Relaxed surfaces of PbSe2 (I4/mcm)

Miller indices refer to the conventional cell with roughly a = 6.5 Å, c = 7.8 Å. A slab's termination, or an adsorbate's site, needn't be the most stable one. Unless it was free, the lattice is the bulk crystal's, which may come from another functional.

A (102) slab (14 Pb and 28 Se atoms), relaxed in r2SCAN+rVV10:
42
Lattice="6.4448 0 0 0 15.0287 0 0 0 25.2253" pbc="T T F"
Se 4.168 2.829 7.253
Se 2.277 10.343 7.253
Pb 3.404 5.531 7.938
Pb 3.041 13.045 7.938
Se 2.486 1.369 8.068
Se 3.958 8.884 8.068
Se 0.84 7.435 8.808
Se 5.605 14.95 8.808
Pb 6.435 2.687 9.263
Pb 0.01 10.201 9.263
Se 5.593 6.09 9.777
Se 0.852 13.605 9.777
Se 2.428 4.714 10.5
Se 4.017 12.228 10.5
Pb 3.257 0.373 10.839
Pb 3.187 7.887 10.839
Se 4.109 3.298 11.396
Se 2.336 10.812 11.396
Se 0.814 1.962 12.185
Se 5.63 9.476 12.185
Pb 6.324 4.967 12.613
Pb 0.121 12.481 12.613
Se 5.63 0.457 13.04
Se 0.814 7.972 13.04
Se 4.109 6.636 13.829
Se 2.336 14.15 13.829
Pb 3.187 2.047 14.386
Pb 3.257 9.561 14.386
Se 2.428 5.22 14.725
Se 4.017 12.734 14.725
Se 5.593 3.844 15.448
Se 0.852 11.358 15.448
Pb 6.435 7.247 15.962
Pb 0.01 14.761 15.962
Se 0.84 2.499 16.418
Se 5.605 10.013 16.418
Se 3.958 1.05 17.157
Se 2.486 8.565 17.157
Pb 3.404 4.403 17.287
Pb 3.041 11.917 17.287
Se 4.168 7.105 17.972
Se 2.277 14.619 17.972
